Relaxed point defects in Sr2Ga2O5 (Pbca)

Each is one defect in a periodic cell, named by the atoms that it adds and removes. Nearby atoms may have rearranged, and its site needn't be the most stable one. Unless it was free, the lattice is the bulk crystal's, which may come from another functional.

Ge in place of one Ga atom (Ga15GeO40Sr16, charge +1), relaxed in r2SCAN:
72
Lattice="-9.6473 0 0 0 0 -9.9819 0 -10.7099 0" pbc="T T T"
Sr -9.591 -8.012 -9.89
O -2.353 -7.227 -9.856
Sr -4.876 -2.695 -9.926
O -2.474 -1.873 -9.853
Ga -2.257 -5.404 -9.647
Ga -2.573 -0.053 -9.649
O -1.041 -10.066 -8.788
O -3.785 -4.705 -8.795
O -7.774 -6.071 -8.691
O -6.721 -0.703 -8.695
O -3.962 -10.049 -8.588
O -0.872 -4.683 -8.587
O -4.927 -7.426 -7.643
Ga -9.284 -5.668 -7.633
O -9.53 -2.07 -7.643
Ga -5.195 -0.325 -7.629
Sr -7.245 -8.278 -7.534
Sr -2.438 -8.278 -7.457
Sr -7.214 -2.945 -7.532
O -0.109 -7.418 -7.354
Sr -2.403 -2.924 -7.446
Ga -4.456 -5.68 -7.345
O -4.734 -2.067 -7.333
Ga -0.352 -0.329 -7.341
O -8.787 -10.033 -6.363
O -5.688 -4.697 -6.376
O -2.944 -6.083 -6.281
O -5.869 -10.067 -6.162
O -8.607 -4.726 -6.164
O -1.827 -0.752 -6.232
Ga -7.403 -0.072 -5.353
Ga -7.066 -5.422 -5.323
Sr -4.748 -8.031 -5.061
O -7.174 -7.249 -5.126
Sr -0.056 -2.736 -5.065
O -7.307 -1.877 -5.103
Sr -9.611 -7.93 -4.991
O -2.473 -3.48 -4.854
Sr -4.875 -2.656 -4.939
O -2.33 -8.822 -4.846
Ga -2.257 -10.634 -4.66
Ga -2.575 -5.3 -4.657
O -1.043 -6.001 -3.795
O -3.747 -0.652 -3.793
O -7.809 -10.021 -3.676
O -6.708 -4.672 -3.681
O -3.951 -6.022 -3.591
O -0.818 -0.606 -3.55
Ge -9.252 -10.371 -2.655
O -4.931 -8.64 -2.666
O -9.552 -3.27 -2.651
Sr -7.214 -7.71 -2.554
Ga -5.176 -5.029 -2.632
Sr -7.207 -2.482 -2.54
Ga -4.452 -10.378 -2.356
Sr -2.451 -7.76 -2.445
Ga -0.368 -5.017 -2.35
Sr -2.411 -2.447 -2.446
O -0.092 -8.711 -2.329
O -4.725 -3.282 -2.341
O -8.782 -6.022 -1.402
O -5.714 -0.659 -1.425
O -2.941 -9.983 -1.297
O -1.878 -4.627 -1.29
O -5.861 -5.994 -1.176
O -8.63 -0.587 -1.242
Ga -7.045 -10.626 -0.339
Ga -7.398 -5.295 -0.333
O -7.19 -8.816 -0.164
Sr -4.77 -8.001 -0.051
O -7.309 -3.47 -0.138
Sr -0.076 -2.681 -0.04

Ge in place of one Ga atom (Ga15GeO40Sr16, charge -1), loosely relaxed in r2SCAN:
72
Lattice="-9.6473 0 0 0 0 -9.9819 0 -10.7099 0" pbc="T T T"
Sr -4.906 -2.719 -9.98
Sr -0.009 -8.026 -9.911
Ga -2.584 -5.444 -9.858
O -2.518 -1.857 -9.874
O -2.313 -7.279 -9.757
Ga -2.621 -0.039 -9.648
O -1.082 -10.07 -8.796
O -6.706 -0.85 -8.757
O -3.917 -4.633 -8.746
O -3.998 -10.04 -8.568
O -1.021 -4.746 -8.631
O -7.852 -5.848 -8.54
O -9.549 -2.11 -7.669
Ga -5.242 -0.368 -7.674
Ga -9.462 -5.629 -7.559
Sr -7.301 -8.215 -7.507
Sr -2.44 -8.214 -7.457
O -4.937 -7.379 -7.539
Sr -7.232 -3.078 -7.533
Sr -2.407 -3.025 -7.474
O -4.74 -2.101 -7.372
Ga -0.395 -0.364 -7.381
O -0.092 -7.429 -7.293
Ga -4.457 -5.632 -7.263
O -2.752 -5.869 -6.48
O -8.806 -10.097 -6.412
O -1.877 -0.77 -6.274
O -5.927 -10.118 -6.22
O -5.706 -4.689 -6.232
O -8.643 -4.739 -6.042
Ga -7.439 -0.087 -5.323
Ga -7.08 -5.466 -5.195
O -7.229 -7.3 -5.144
Sr -0.081 -2.63 -5.077
O -7.286 -1.909 -5.076
Sr -4.847 -8.176 -5.038
Sr -4.814 -2.574 -4.976
O -2.388 -8.816 -4.909
Sr -9.627 -8.07 -4.91
Ga -2.489 -5.285 -4.759
O -2.435 -3.446 -4.842
Ga -2.258 -10.629 -4.681
O -3.969 -6.056 -3.971
O -1.039 -6.019 -3.783
O -3.807 -0.576 -3.828
O -7.833 -9.934 -3.738
O -0.891 -0.624 -3.599
O -6.678 -5.093 -3.389
O -9.505 -3.297 -2.735
Ga -9.298 -10.369 -2.619
O -5.042 -8.638 -2.639
Ga -4.891 -5.127 -2.63
Sr -7.314 -7.679 -2.537
O -4.721 -3.284 -2.489
Sr -7.195 -2.576 -2.531
Sr -2.385 -2.382 -2.473
Sr -2.569 -7.674 -2.432
Ga -0.358 -5.015 -2.351
Ga -4.517 -10.368 -2.35
O -0.139 -8.625 -2.315
O -5.742 -0.692 -1.438
O -3.024 -9.956 -1.284
O -8.852 -5.975 -1.26
O -1.791 -4.479 -1.266
O -4.124 -5.995 -1.21
O -8.634 -0.7 -1.217
Ga -7.123 -10.697 -0.35
Ge -7.257 -5.463 -0.272
O -7.34 -3.606 -0.151
O -7.222 -8.877 -0.091
Sr -0.111 -2.822 -0.063
Sr -4.806 -7.969 -0.02

Ge in place of one Ga atom (Ga15GeO40Sr16, charge +1), relaxed in HSE06:
72
Lattice="-9.6473 0 0 0 0 -9.9819 0 -10.7099 0" pbc="T T T"
Sr -9.591 -8.025 -9.893
O -2.347 -7.212 -9.862
Sr -4.876 -2.707 -9.931
O -2.479 -1.858 -9.856
Ga -2.251 -5.397 -9.641
Ga -2.581 -0.045 -9.641
O -1.054 -10.068 -8.777
O -3.774 -4.707 -8.785
O -7.783 -6.074 -8.704
O -6.71 -0.698 -8.711
O -3.963 -10.045 -8.579
O -0.871 -4.682 -8.58
O -4.926 -7.41 -7.645
Ga -9.28 -5.664 -7.642
O -9.534 -2.055 -7.648
Ga -5.202 -0.316 -7.636
Sr -7.239 -8.261 -7.523
Sr -2.438 -8.258 -7.469
Sr -7.217 -2.921 -7.532
O -0.107 -7.405 -7.356
Sr -2.407 -2.905 -7.449
Ga -4.454 -5.673 -7.337
O -4.736 -2.05 -7.332
Ga -0.359 -0.323 -7.333
O -8.788 -10.031 -6.372
O -5.688 -4.692 -6.383
O -2.959 -6.087 -6.265
O -5.883 -10.073 -6.168
O -8.596 -4.729 -6.175
O -1.817 -0.756 -6.215
Ga -7.414 -0.069 -5.36
Ga -7.059 -5.413 -5.329
Sr -4.757 -8.04 -5.056
O -7.176 -7.232 -5.12
Sr -0.053 -2.746 -5.059
O -7.309 -1.866 -5.101
Sr -9.616 -7.922 -5.001
O -2.331 -8.835 -4.853
O -2.475 -3.496 -4.856
Sr -4.869 -2.645 -4.947
Ga -2.249 -10.638 -4.654
Ga -2.584 -5.308 -4.649
O -1.055 -6.003 -3.786
O -3.732 -0.648 -3.783
O -7.813 -10.022 -3.686
O -6.698 -4.675 -3.689
O -3.952 -6.026 -3.579
O -0.812 -0.598 -3.538
Ge -9.241 -10.37 -2.662
O -4.929 -8.655 -2.671
O -9.552 -3.285 -2.656
Ga -5.179 -5.035 -2.634
Sr -2.452 -7.781 -2.451
Sr -7.212 -7.728 -2.546
Sr -7.21 -2.501 -2.535
Sr -2.41 -2.465 -2.451
Ga -4.446 -10.384 -2.348
O -0.089 -8.724 -2.326
Ga -0.37 -5.024 -2.347
O -4.726 -3.296 -2.339
O -8.785 -6.029 -1.41
O -5.709 -0.663 -1.431
O -2.954 -9.978 -1.281
O -1.866 -4.628 -1.278
O -8.618 -0.581 -1.258
O -5.872 -5.994 -1.183
Ga -7.032 -10.63 -0.35
Ga -7.407 -5.304 -0.34
O -7.183 -8.829 -0.162
O -7.313 -3.487 -0.136
Sr -4.771 -7.99 -0.042
Sr -0.075 -2.674 -0.037

Ge in place of one Ga atom (Ga15GeO40Sr16, charge -1), relaxed in HSE06:
72
Lattice="-9.6473 0 0 0 0 -9.9819 0 -10.7099 0" pbc="T T T"
O -2.317 -7.221 -9.877
Sr -4.933 -2.696 -9.927
O -2.498 -1.868 -9.827
Ga -2.245 -5.404 -9.656
Ga -2.606 -0.037 -9.708
O -3.784 -4.721 -8.81
O -6.673 -0.847 -8.787
O -1.078 -10.079 -8.722
O -7.746 -6.018 -8.674
O -3.938 -10.052 -8.583
O -0.868 -4.666 -8.606
Ga -9.29 -5.672 -7.674
Ga -5.197 -0.358 -7.718
O -4.909 -7.396 -7.601
O -9.533 -2.014 -7.631
Sr -7.255 -8.249 -7.537
Sr -2.466 -8.248 -7.455
Sr -7.249 -2.916 -7.514
Sr -2.375 -2.911 -7.451
O -0.108 -7.425 -7.422
O -4.694 -2.081 -7.364
Ga -4.446 -5.659 -7.321
Ga -0.337 -0.283 -7.253
O -5.913 -10.052 -6.396
O -5.709 -4.687 -6.386
O -2.875 -5.96 -6.333
O -8.753 -10.041 -6.206
O -8.647 -4.711 -6.184
O -1.785 -0.764 -6.151
Ga -7.102 -5.399 -5.345
O -7.247 -7.212 -5.162
O -7.234 -1.871 -5.163
Ga -7.244 -0.02 -5.187
Sr -4.91 -8.22 -5.011
Sr -0.018 -7.903 -5.019
Sr -4.86 -2.649 -4.97
Sr -0.075 -2.59 -5.004
O -2.398 -8.827 -4.904
O -2.464 -3.46 -4.825
Ga -2.587 -5.278 -4.652
Ga -2.336 -10.636 -4.61
O -3.921 -0.577 -3.888
O -6.463 -9.859 -3.77
O -1.074 -5.996 -3.779
O -6.748 -4.699 -3.688
O -3.968 -5.994 -3.629
O -1.159 -0.607 -3.338
Ge -9.149 -10.61 -2.915
Ga -5.211 -5.058 -2.652
Ga -4.823 -10.277 -2.573
O -9.563 -8.846 -2.555
Sr -7.202 -7.781 -2.556
O -9.559 -3.283 -2.647
Sr -7.226 -2.46 -2.563
O -4.802 -8.422 -2.493
Sr -2.43 -7.88 -2.485
O -4.784 -3.305 -2.355
Sr -2.512 -2.393 -2.396
Ga -0.397 -5.016 -2.336
O -8.838 -6.061 -1.392
O -5.763 -0.667 -1.413
O -3.076 -9.993 -1.309
O -1.892 -4.598 -1.282
O -5.904 -5.987 -1.183
O -8.742 -0.535 -1.127
Ga -7.445 -5.311 -0.355
Ga -7.123 -10.678 -0.35
O -7.354 -3.492 -0.177
O -7.183 -8.861 -0.095
Sr -0.079 -2.6 -0.058
Sr -9.632 -8.237 -0.049
Sr -4.743 -8.048 -0.048

Ge in place of one Ga atom (Ga15GeO40Sr16, atomic moments summing to 0.7 μB), relaxed in HSE06:
72
Lattice="-9.6473 0 0 0 0 -9.9819 0 -10.7099 0" pbc="T T T"
Sr -9.587 -8.037 -9.927
O -2.342 -7.203 -9.859
Sr -4.856 -2.691 -9.928
O -2.468 -1.843 -9.863
Ga -2.562 -0.025 -9.656
Ga -2.235 -5.389 -9.643
O -1.022 -10.045 -8.818
O -3.764 -4.699 -8.792
O -7.788 -6.12 -8.718
O -3.954 -10.047 -8.574
O -0.856 -4.685 -8.577
O -6.675 -0.671 -8.634
O -4.926 -7.415 -7.651
Ga -9.271 -5.689 -7.645
O -9.556 -2.043 -7.604
Ga -5.167 -0.31 -7.576
Sr -7.247 -8.302 -7.523
Sr -2.428 -8.278 -7.46
Sr -7.209 -2.891 -7.517
Sr -2.4 -2.885 -7.451
Ga -4.451 -5.676 -7.354
O -0.105 -7.423 -7.341
O -4.724 -2.06 -7.301
Ga -0.379 -0.298 -7.344
O -8.788 -10.04 -6.37
O -5.688 -4.706 -6.395
O -1.98 -0.605 -6.407
O -2.953 -6.073 -6.285
O -8.578 -4.733 -6.197
O -5.893 -10.077 -6.109
Ga -7.06 -5.421 -5.329
Ga -7.452 -0.065 -5.279
Sr -4.768 -8.024 -5.058
O -7.184 -7.237 -5.107
O -7.293 -1.877 -5.105
Sr -9.618 -8 -4.956
Sr -0.015 -2.775 -5.042
O -2.375 -8.815 -4.866
O -2.465 -3.475 -4.883
Sr -4.881 -2.667 -4.929
Ga -2.289 -10.638 -4.738
Ga -2.575 -5.291 -4.67
O -1.044 -5.969 -3.811
O -0.819 -0.652 -3.822
O -3.752 -0.642 -3.801
O -6.686 -4.635 -3.713
O -7.926 -10.107 -3.601
O -3.95 -5.997 -3.599
O -4.943 -8.651 -2.692
Ga -5.19 -5.028 -2.639
O -9.54 -3.278 -2.643
Ge -9.447 -10.441 -2.534
Sr -7.251 -7.82 -2.532
Sr -2.449 -7.755 -2.467
Sr -7.202 -2.425 -2.517
Sr -2.38 -2.423 -2.474
Ga -4.434 -10.371 -2.359
O -0.094 -8.624 -2.404
Ga -0.36 -5.019 -2.347
O -4.709 -3.294 -2.332
O -8.772 -6.013 -1.412
O -5.626 -0.653 -1.371
O -2.971 -9.918 -1.27
O -1.863 -4.623 -1.287
O -5.869 -6.009 -1.2
O -8.479 -0.711 -1.141
Ga -7.004 -10.656 -0.303
Ga -7.39 -5.316 -0.336
O -7.16 -8.84 -0.135
Sr -4.761 -8.014 -0.051
O -7.279 -3.505 -0.099
Sr -0.043 -2.642 -0.031

One interstitial H atom (Ga16HO40Sr16, charge +1), loosely relaxed in r2SCAN:
73
Lattice="-9.6473 0 0 0 0 -9.9819 0 -10.7099 0" pbc="T T T"
Sr -4.83 -2.791 -9.954
Sr -9.602 -8.058 -9.905
O -2.352 -7.246 -9.847
O -2.48 -1.887 -9.831
Ga -2.615 -0.067 -9.666
Ga -2.252 -5.429 -9.638
O -1.08 -10.075 -8.815
O -3.777 -4.725 -8.775
O -3.997 -10.044 -8.617
O -7.724 -5.964 -8.622
O -0.872 -4.723 -8.575
O -6.893 -0.513 -8.532
O -9.59 -2.152 -7.652
H -7.805 -0.031 -7.66
O -4.881 -7.414 -7.623
Ga -9.291 -5.687 -7.598
Ga -5.188 -0.308 -7.618
Sr -7.181 -8.141 -7.519
Sr -7.233 -3.007 -7.537
Sr -2.434 -8.277 -7.441
Sr -2.415 -2.976 -7.429
O -4.788 -2.07 -7.399
Ga -0.445 -0.419 -7.436
O -0.06 -7.457 -7.309
Ga -4.439 -5.672 -7.304
O -8.465 -10.326 -6.84
O -2.908 -6.05 -6.267
O -5.678 -4.687 -6.344
O -1.866 -0.688 -6.275
O -5.8 -10.057 -6.133
O -8.618 -4.717 -6.136
Ga -7.074 -5.406 -5.297
Ga -7.312 -0.068 -5.306
O -7.164 -7.227 -5.126
O -7.279 -1.87 -5.068
Sr -4.752 -8.033 -5.005
Sr -0.049 -2.708 -5.018
O -2.331 -8.817 -4.853
Sr -9.607 -7.909 -4.883
Sr -4.871 -2.646 -4.94
O -2.473 -3.458 -4.849
Ga -2.27 -10.635 -4.634
Ga -2.577 -5.278 -4.63
O -7.983 -9.847 -3.899
O -1.047 -5.978 -3.771
O -3.808 -0.63 -3.799
O -3.959 -6.013 -3.579
O -6.743 -4.669 -3.65
O -0.889 -0.666 -3.599
Ga -9.337 -10.351 -2.649
O -4.981 -8.66 -2.629
Ga -5.195 -5.018 -2.634
O -9.549 -3.274 -2.627
Sr -7.277 -7.729 -2.53
Sr -7.22 -2.447 -2.499
Sr -2.399 -2.414 -2.457
Sr -2.438 -7.779 -2.432
O -4.727 -3.266 -2.373
Ga -4.479 -10.393 -2.321
O -0.12 -8.611 -2.304
Ga -0.371 -5.014 -2.317
O -2.936 -10.012 -1.319
O -8.789 -5.991 -1.337
O -1.894 -4.618 -1.27
O -5.697 -0.654 -1.291
O -5.859 -5.96 -1.153
O -8.593 -0.605 -1.223
Ga -7.103 -10.594 -0.321
Ga -7.394 -5.26 -0.311
O -7.184 -8.775 -0.127
Sr -4.773 -7.982 -0.056
O -7.288 -3.429 -0.11
Sr -0.084 -2.687 -0.07

One interstitial H atom (Ga16HO40Sr16, charge -1), loosely relaxed in r2SCAN:
73
Lattice="-9.6473 0 0 0 0 -9.9819 0 -10.7099 0" pbc="T T T"
Sr -9.589 -8.159 -9.928
O -2.34 -7.199 -9.897
Sr -4.909 -2.65 -9.944
O -2.506 -1.859 -9.885
Ga -2.25 -5.384 -9.656
Ga -2.667 -0.044 -9.668
O -1.233 -9.984 -8.817
O -3.782 -4.68 -8.803
O -6.499 -0.935 -8.796
O -7.776 -6.06 -8.685
H -8.539 -10.269 -8.643
O -4.028 -10.028 -8.584
O -0.883 -4.678 -8.564
O -4.95 -7.406 -7.679
O -9.483 -2.032 -7.711
Ga -9.298 -5.686 -7.633
Sr -7.208 -2.97 -7.555
Ga -5.176 -0.361 -7.6
Ga -0.12 -0.194 -7.553
Sr -7.291 -8.316 -7.548
Sr -2.456 -8.301 -7.46
Sr -2.348 -2.829 -7.471
Ga -4.464 -5.668 -7.369
O -0.12 -7.431 -7.345
O -4.653 -2.074 -7.245
O -5.71 -4.715 -6.385
O -2.981 -6.088 -6.271
O -1.732 -0.68 -6.347
O -5.9 -10.054 -6.203
O -8.632 -4.709 -6.172
O -8.85 -10.032 -6.14
Ga -7.103 -5.414 -5.322
Ga -7.383 -0.058 -5.275
O -7.27 -1.891 -5.152
Sr -4.772 -7.999 -5.093
O -7.204 -7.238 -5.122
Sr -0.068 -2.547 -5.126
O -2.381 -8.822 -4.889
Sr -9.634 -7.985 -4.945
O -2.458 -3.464 -4.884
Sr -4.885 -2.707 -4.921
Ga -2.235 -10.654 -4.742
Ga -2.571 -5.28 -4.666
O -3.788 -0.638 -3.865
O -1.066 -6.002 -3.794
O -6.703 -4.633 -3.704
O -7.666 -10.108 -3.581
O -3.952 -5.99 -3.593
O -0.901 -0.643 -3.586
O -4.927 -8.619 -2.737
O -9.54 -3.271 -2.724
Ga -9.274 -10.407 -2.641
Ga -5.2 -5.02 -2.632
Sr -7.23 -2.385 -2.555
Sr -7.247 -7.818 -2.546
Sr -2.443 -7.815 -2.48
Sr -2.395 -2.396 -2.476
Ga -4.531 -10.382 -2.417
O -0.099 -8.658 -2.376
Ga -0.354 -5.006 -2.378
O -4.72 -3.277 -2.344
O -8.795 -6.032 -1.413
O -5.756 -0.624 -1.423
O -3.042 -9.977 -1.313
O -1.82 -4.556 -1.266
O -5.871 -6.013 -1.197
O -8.648 -0.668 -1.17
Ga -7.411 -5.322 -0.352
Ga -7.156 -10.652 -0.235
O -7.097 -8.802 -0.21
O -7.319 -3.502 -0.173
Sr -4.758 -8.039 -0.085
Sr -0.073 -2.679 -0.085
